Relaxed structures from a DFT study of a free-standing (001) film of 6 cation layers cut from anatase (I41/amd) TiO2; 2×2 cell, with 3 HF taken up on each face per 57 Å² cell

They can include metastable forms, forms that only their symmetry keeps from distorting, and reference structures, such as a clean host or a free molecule. Many lattices were held, and may come from another functional. Learned potentials proposed many of the starting structures, and made any amorphous part.

A film (6 F, 6 H, 48 O and 24 Ti atoms), relaxed in r2SCAN+rVV10:
84
Lattice="7.5494 0 0 0 7.5494 0 0 0 30.1" pbc="T T F"
H 1.384 4.142 7.002
H 0.359 5.326 7.14
F 3.119 3.789 7.206
O 0.445 4.351 7.201
F 0.12 7.135 7.316
H 3.033 1.827 7.826
O 3.697 1.733 8.524
O 0.057 1.938 8.7
O 3.827 5.774 8.711
Ti 0.005 0.156 9.045
Ti 3.726 3.988 8.959
Ti 7.503 3.69 9.15
F 7.397 5.682 9.32
Ti 3.788 7.507 9.289
O 5.603 3.729 9.393
O 5.671 0.133 9.528
O 1.872 3.839 9.519
O 1.859 7.538 9.53
O 3.761 3.868 11.011
O 7.542 0.16 11.132
O 7.509 3.645 11.062
O 3.768 7.501 11.132
Ti 1.895 3.786 11.449
Ti 5.602 3.783 11.448
Ti 1.821 0.013 11.505
Ti 5.715 0.022 11.508
O 1.965 1.912 11.885
O 5.545 1.911 11.889
O 1.798 5.671 11.877
O 5.712 5.678 11.865
O 5.629 3.797 13.428
O 1.86 0.017 13.468
O 5.674 0.019 13.473
O 1.891 3.793 13.465
Ti 1.882 1.915 13.861
Ti 5.643 1.918 13.859
Ti 1.871 5.668 13.856
Ti 5.655 5.673 13.857
O 7.537 1.928 14.249
O 3.765 5.684 14.249
O 3.762 1.902 14.277
O 7.534 5.659 14.263
O 5.649 1.942 15.836
O 5.647 5.649 15.844
O 1.877 5.697 15.831
O 1.876 1.892 15.853
Ti 7.534 1.921 16.236
Ti 3.757 5.672 16.238
Ti 7.543 5.67 16.243
Ti 3.765 1.912 16.251
O 3.8 0.019 16.632
O 7.511 0.021 16.626
O 0.011 3.795 16.638
O 3.734 3.792 16.669
O 3.825 1.91 18.241
O 7.465 1.917 18.216
O 0.077 5.677 18.218
O 3.665 5.677 18.208
Ti 3.833 0.014 18.595
Ti 7.487 0.027 18.592
Ti 0.01 3.801 18.65
Ti 3.716 3.806 18.652
O 1.884 0.087 18.965
O 5.625 3.941 19.037
O 5.659 7.432 18.971
O 1.876 3.724 19.089
O 7.525 0.058 20.568
O 7.537 3.742 20.581
O 3.786 7.448 20.573
O 3.718 3.868 20.706
Ti 1.904 0.083 20.809
F 5.503 1.907 20.783
Ti 5.619 3.898 20.949
Ti 1.842 3.602 21.141
Ti 5.672 7.433 21.055
O 1.95 1.816 21.386
O 5.73 5.651 21.397
O 1.805 5.856 21.573
H 1.131 5.765 22.262
F 5.792 0.453 22.784
O 6.11 3.239 22.899
F 1.235 3.799 22.894
H 6.025 2.264 22.96
H 7.049 3.448 23.098

A film (6 F, 6 H, 48 O and 24 Ti atoms), relaxed in r2SCAN+rVV10:
84
Lattice="7.5494 0 0 0 7.5494 0 0 0 30.6" pbc="T T F"
H 7.359 7.381 7.024
H 6.137 3.436 7.455
H 7.144 2.219 7.59
O 7.425 0.484 7.729
O 7.065 3.208 7.657
F 4.263 3.823 7.676
O 7.526 5.627 9.121
O 3.75 1.763 9.196
F 3.761 5.778 9.217
Ti 3.806 3.547 9.421
Ti 7.528 7.405 9.49
Ti 0.023 3.873 9.607
Ti 3.759 0.039 9.798
F 0.062 1.872 9.785
O 1.92 3.784 9.854
O 5.647 3.757 9.973
O 1.861 7.466 10.001
O 5.662 7.493 10.013
O 3.766 3.683 11.494
O 0.015 3.938 11.512
O 3.763 0.105 11.617
O 7.536 7.402 11.617
Ti 1.927 3.785 11.911
Ti 5.628 3.785 11.913
Ti 1.801 0.003 11.974
Ti 5.72 0.002 11.99
O 1.796 1.894 12.336
O 5.744 1.897 12.344
O 1.992 5.659 12.348
O 5.551 5.655 12.361
O 1.867 0.002 13.938
O 5.673 0.002 13.949
O 1.901 3.774 13.896
O 5.651 3.774 13.927
Ti 1.881 1.894 14.325
Ti 5.664 1.903 14.329
Ti 5.654 5.646 14.335
Ti 1.893 5.653 14.321
O 0.001 1.909 14.736
O 3.77 1.89 14.723
O -0.001 5.643 14.716
O 3.772 5.659 14.741
O 1.889 1.885 16.315
O 5.657 1.916 16.305
O 5.66 5.639 16.323
O 1.886 5.669 16.298
Ti 3.776 1.895 16.714
Ti 7.545 1.905 16.711
Ti 0.006 5.653 16.708
Ti 3.767 5.654 16.716
O 3.8 0.003 17.102
O 7.532 0.005 17.097
O 0.017 3.778 17.11
O 3.749 3.773 17.142
O 3.837 1.893 18.706
O 7.478 1.899 18.692
O 0.091 5.659 18.685
O 3.675 5.659 18.686
Ti 7.501 0.008 19.062
Ti 0.02 3.785 19.124
Ti 3.727 3.787 19.125
Ti 3.845 7.548 19.066
O 1.897 0.069 19.439
O 5.672 7.415 19.44
O 5.636 3.924 19.511
O 1.888 3.705 19.563
O 7.538 0.036 21.039
O 3.8 7.443 21.044
O 0 3.733 21.056
O 3.73 3.844 21.181
Ti 1.917 0.068 21.283
F 5.525 1.891 21.256
Ti 5.63 3.883 21.423
Ti 5.686 7.419 21.527
Ti 1.853 3.585 21.617
O 1.955 1.8 21.864
O 5.735 5.636 21.87
O 1.827 5.845 22.053
H 1.167 5.751 22.753
F 5.806 0.436 23.256
H 6.037 2.251 23.435
O 6.12 3.225 23.375
F 1.249 3.789 23.37
H 7.058 3.437 23.576

A film (6 F, 6 H, 48 O and 24 Ti atoms), relaxed in r2SCAN+rVV10:
84
Lattice="7.5494 0 0 0 7.5494 0 0 0 30.1" pbc="T T F"
H 1.364 0.281 6.987
H 0.384 1.502 7.148
F 3.205 0.076 7.2
O 0.441 0.525 7.202
F 0.16 3.327 7.325
H 3.474 1.975 7.599
O 3.824 2.111 8.489
O 3.777 5.588 8.744
O 0.011 5.688 8.718
Ti 3.729 7.362 8.973
Ti 0.029 3.902 9.055
Ti 7.512 7.438 9.171
F 7.493 1.882 9.332
Ti 3.802 3.837 9.296
O 5.622 0.006 9.413
O 1.89 0.008 9.522
O 1.881 3.791 9.548
O 5.702 3.823 9.544
O 3.775 0.046 11.017
O 3.789 3.704 11.134
O 0.017 3.904 11.147
O 7.526 7.404 11.08
Ti 5.614 0.005 11.463
Ti 1.844 3.769 11.522
Ti 5.739 3.779 11.513
Ti 1.91 7.547 11.461
O 1.829 1.877 11.89
O 5.724 1.882 11.878
O 1.98 5.667 11.895
O 5.571 5.667 11.895
O 5.625 0.004 13.447
O 1.912 0.001 13.472
O 1.864 3.771 13.485
O 5.693 3.773 13.479
Ti 1.883 1.874 13.877
Ti 5.663 1.884 13.868
Ti 1.89 5.674 13.864
Ti 5.653 5.67 13.867
O 3.774 1.909 14.269
O 7.548 1.861 14.275
O 3.775 5.638 14.279
O 7.545 5.688 14.256
O 5.658 1.903 15.843
O 1.887 5.675 15.841
O 1.889 1.871 15.863
O 5.66 5.645 15.859
Ti 0.004 5.651 16.246
Ti 3.778 1.892 16.258
Ti 7.544 1.897 16.253
Ti 3.767 5.649 16.253
O 7.529 0 16.644
O 0.015 3.773 16.643
O 3.803 7.548 16.643
O 3.752 3.77 16.683
O 3.842 1.889 18.248
O 7.479 1.895 18.231
O 0.093 5.654 18.225
O 3.677 5.655 18.226
Ti 7.503 0.002 18.606
Ti 3.848 7.543 18.607
Ti 0.023 3.781 18.662
Ti 3.731 3.784 18.665
O 1.9 0.065 18.983
O 5.675 7.409 18.985
O 1.891 3.699 19.101
O 5.64 3.92 19.051
O 7.541 0.029 20.584
O 0.003 3.727 20.593
O 3.803 7.436 20.587
O 3.733 3.84 20.719
Ti 1.92 0.062 20.826
F 5.527 1.886 20.798
Ti 5.634 3.877 20.963
Ti 5.688 7.412 21.072
Ti 1.856 3.58 21.154
O 1.959 1.795 21.404
O 5.739 5.629 21.414
O 1.83 5.835 21.592
H 1.167 5.741 22.29
F 5.806 0.431 22.8
O 6.125 3.219 22.913
F 1.248 3.781 22.907
H 6.042 2.245 22.975
H 7.063 3.43 23.113
